Relaxed structures: P6/mmm YSi2(10-11) on P-6m2 WC(10-11)

1 cell of YSi2(10-11) on 2 of WC(10-11), with [1-210] along [11-2-3]; the film is strained by +2.2% and −0.3% in the plane and −0.3% along its normal. The learned potential PET-MAD placed the film on the substrate, for up to three pairs of terminations. DFT then relaxed up to 6 Å on each side of the interface, with the rest of the substrate held and the rest of the film rigid, and the same atoms of each slab alone.

The strained slab of P6/mmm YSi2(10-11) alone (10 Si and 5 Y atoms), relaxed in r2SCAN+rVV10:
15
Lattice="-1.4525 3.7887 0 -4.3574 -3.7887 0 0 0 25.6" pbc="T T F"
Si -1.143 -0.628 7.03
Y -4.205 -1.77 7.724
Si -2.873 0.893 7.714
Si -4.067 0.446 9.738
Y -1.271 -0.663 10.182
Si -4.214 -1.771 10.598
Si -1.387 1.472 12.36
Y -4.303 0.383 12.801
Si -1.415 -0.71 13.239
Si -2.939 -1.258 14.964
Y -1.488 1.442 15.404
Si -4.473 0.332 15.811
Si -5.715 -0.118 17.805
Y -2.847 -1.22 17.863
Si -1.57 1.419 18.542
